Relaxed structures from a DFT study of P substituting for Al at the Σ3 (111)[1-10] symmetric tilt grain boundary in CsCl-type RuAl

They can include metastable forms and reference structures, such as a clean host or a free molecule. Learned potentials proposed many of the starting structures, and made any amorphous part.

A bicrystal and its third vector (Al55PRu56), relaxed in r2SCAN:
112
Lattice="8.4373 0 0 4.2186 7.3069 -0.0001 0 -0.0002 24.9669" pbc="T T T"
Al 8.437 1.218 0
Al 6.329 4.871 0
Al 10.546 4.871 0
Ru 2.11 0 1.158
Ru 6.327 0 1.158
Ru 4.219 3.653 1.158
Ru 8.437 3.653 1.165
Al 2.109 2.436 1.958
Al 6.328 2.436 1.958
Al 4.219 6.089 1.963
Al 8.437 6.089 1.958
Ru 4.218 1.218 2.602
Ru 8.437 1.217 2.604
Ru 6.327 4.872 2.605
Ru 10.547 4.871 2.604
Al 4.219 3.656 3.751
Al 8.437 3.654 3.762
Al 6.326 7.306 3.751
Al 10.549 7.306 3.751
Ru 2.11 2.435 4.485
Ru 6.327 2.435 4.485
Ru 4.219 6.089 4.494
Ru 8.437 6.09 4.485
Al 4.219 1.218 5.348
Al 8.437 1.221 5.367
Al 6.331 4.87 5.368
Al 10.544 4.87 5.367
Ru 2.12 0.007 6.24
Ru 6.317 0.007 6.24
Ru 4.219 3.641 6.24
Ru 8.438 3.654 6.255
Al 2.113 2.434 7.116
Al 6.325 2.434 7.116
Al 4.219 6.09 7.109
Al 8.437 6.094 7.116
Ru 8.437 1.225 8.009
Ru 6.334 4.868 8.009
Ru 10.541 4.869 8.009
Ru 4.219 1.218 8.08
Al 4.219 3.719 8.702
Al 6.272 7.275 8.703
Al 10.603 7.275 8.702
Al 8.438 3.654 8.752
Ru 2.149 2.414 9.866
Ru 6.289 2.414 9.866
Ru 4.218 6.09 9.922
Ru 8.438 6.135 9.866
P 4.219 1.218 10.391
Al 8.438 1.211 10.548
Al 6.322 4.876 10.548
Al 10.553 4.875 10.548
Ru 2.245 0.079 11.295
Ru 6.194 0.079 11.293
Ru 4.22 3.498 11.294
Ru 8.437 3.654 11.322
Al 2.046 2.473 12.531
Al 6.39 2.472 12.533
Al 8.437 6.017 12.532
Al 4.218 6.09 12.479
Ru 2.115 0.004 13.617
Ru 6.321 0.004 13.616
Ru 4.217 3.647 13.616
Ru 8.437 3.654 13.681
Al 4.219 1.219 14.446
Al 8.436 1.206 14.452
Al 6.316 4.877 14.452
Al 10.557 4.878 14.452
Ru 2.107 2.437 15.118
Ru 6.329 2.437 15.12
Ru 4.218 6.09 15.103
Ru 8.435 6.088 15.119
Al 2.107 -0.001 16.224
Al 6.329 -0.001 16.223
Al 4.218 3.656 16.223
Al 8.437 3.654 16.25
Ru 4.218 1.218 16.974
Ru 8.436 1.217 16.981
Ru 6.326 4.872 16.981
Ru 10.547 4.872 16.981
Al 4.218 6.089 17.845
Al 2.11 2.435 17.851
Al 6.326 2.435 17.851
Al 8.437 6.091 17.851
Ru 2.108 0 18.724
Ru 6.328 -0.001 18.723
Ru 4.218 3.655 18.723
Ru 8.437 3.654 18.732
Al 4.218 1.218 19.603
Al 8.437 1.218 19.609
Al 6.327 4.871 19.609
Al 10.546 4.871 19.609
Ru 2.109 2.435 20.482
Ru 6.327 2.435 20.482
Ru 4.218 6.089 20.479
Ru 8.437 6.09 20.482
Al 2.109 0 21.212
Al 6.327 0 21.212
Al 4.218 3.653 21.212
Al 8.437 3.653 21.218
Ru 4.218 1.218 22.361
Ru 8.437 1.217 22.36
Ru 6.328 4.871 22.36
Ru 10.547 4.871 22.36
Al 2.109 2.436 23.01
Al 6.328 2.436 23.01
Al 4.219 6.089 23.007
Al 8.437 6.088 23.01
Ru 2.109 -0.001 23.806
Ru 6.328 -0.001 23.806
Ru 4.219 3.654 23.806
Ru 8.437 3.653 23.812
Al 4.219 1.218 24.964

A bicrystal and its third vector (Al27PRu28), relaxed in r2SCAN:
56
Lattice="4.2186 0 0 0 7.3069 -0.0028 -0.0003 -0.0096 24.9753" pbc="T T T"
Ru 2.111 0.004 1.149
Ru 0.001 3.656 1.156
Al 2.111 2.439 1.951
Al 0.002 6.092 1.953
Ru 0.002 1.221 2.593
Ru 2.111 4.875 2.596
Al 2.111 0 3.742
Al 0.002 3.659 3.754
Ru 2.112 2.438 4.477
Ru 0.002 6.091 4.483
Al 0.002 1.223 5.34
Al 2.111 4.871 5.364
Ru 2.112 0.014 6.233
Ru 0.002 3.644 6.249
Al 2.112 2.435 7.106
Al 0.002 6.093 7.095
Ru 2.112 4.871 8.023
Ru 0.002 1.221 8.084
Al 0.002 3.719 8.715
Al 2.112 7.253 8.665
Ru 2.111 2.387 9.851
Ru 0.002 6.152 9.944
P 0.002 1.217 10.398
Al 2.111 4.855 10.568
Ru 2.112 0.118 11.262
Ru 0.001 3.478 11.277
Al 0 6.015 12.54
Al 2.109 2.477 12.604
Ru 4.218 3.636 13.637
Ru 2.108 7.295 13.591
Al 4.217 1.193 14.457
Al 2.108 4.864 14.465
Ru 4.217 6.072 15.146
Ru 2.107 2.42 15.168
Al 4.217 3.639 16.226
Al 2.107 7.288 16.207
Ru 4.216 1.201 16.993
Ru 2.107 4.857 16.999
Al 2.107 2.42 17.86
Al 4.217 6.074 17.852
Ru 4.216 3.639 18.73
Ru 2.107 7.29 18.722
Al 4.217 1.203 19.614
Al 2.107 4.856 19.618
Ru 2.107 2.419 20.487
Ru 4.217 6.074 20.483
Al 4.216 3.638 21.219
Al 2.107 7.292 21.212
Ru 4.217 1.203 22.363
Ru 2.107 4.857 22.362
Al 2.108 2.422 23.017
Al 4.217 6.073 23.012
Ru 4.217 3.639 23.813
Ru 2.108 7.291 23.805
Al 0 1.212 24.967
Al 2.109 4.865 24.97

A bicrystal and its third vector (Al13PRu14), relaxed in r2SCAN:
28
Lattice="4.2186 0 0.0001 2.1093 3.6535 0.0001 0.0008 0.0001 25.001" pbc="T T T"
Ru 2.11 0.003 1.147
Al 2.11 2.439 1.948
Ru 4.22 1.221 2.589
Al 2.111 0.004 3.743
Ru 2.111 2.439 4.479
Al 4.221 1.221 5.334
Ru 2.111 0.004 6.247
Al 2.111 2.439 7.08
Ru 4.22 1.221 8.122
Al 2.111 0.004 8.655
Ru 2.111 2.439 9.942
P 4.219 1.221 10.437
Ru 2.11 0.003 11.22
Al 2.108 2.439 12.666
Ru 2.108 0.003 13.588
Al 4.217 1.221 14.494
Ru 2.107 2.438 15.239
Al 2.107 0.003 16.204
Ru 4.216 1.221 17.041
Al 2.107 2.438 17.885
Ru 2.106 0.003 18.741
Al 4.216 1.221 19.647
Ru 2.106 2.438 20.507
Al 2.106 0.003 21.235
Ru 4.216 1.221 22.378
Al 2.107 2.438 23.036
Ru 2.108 0.003 23.83
Al 4.218 1.221 24.989
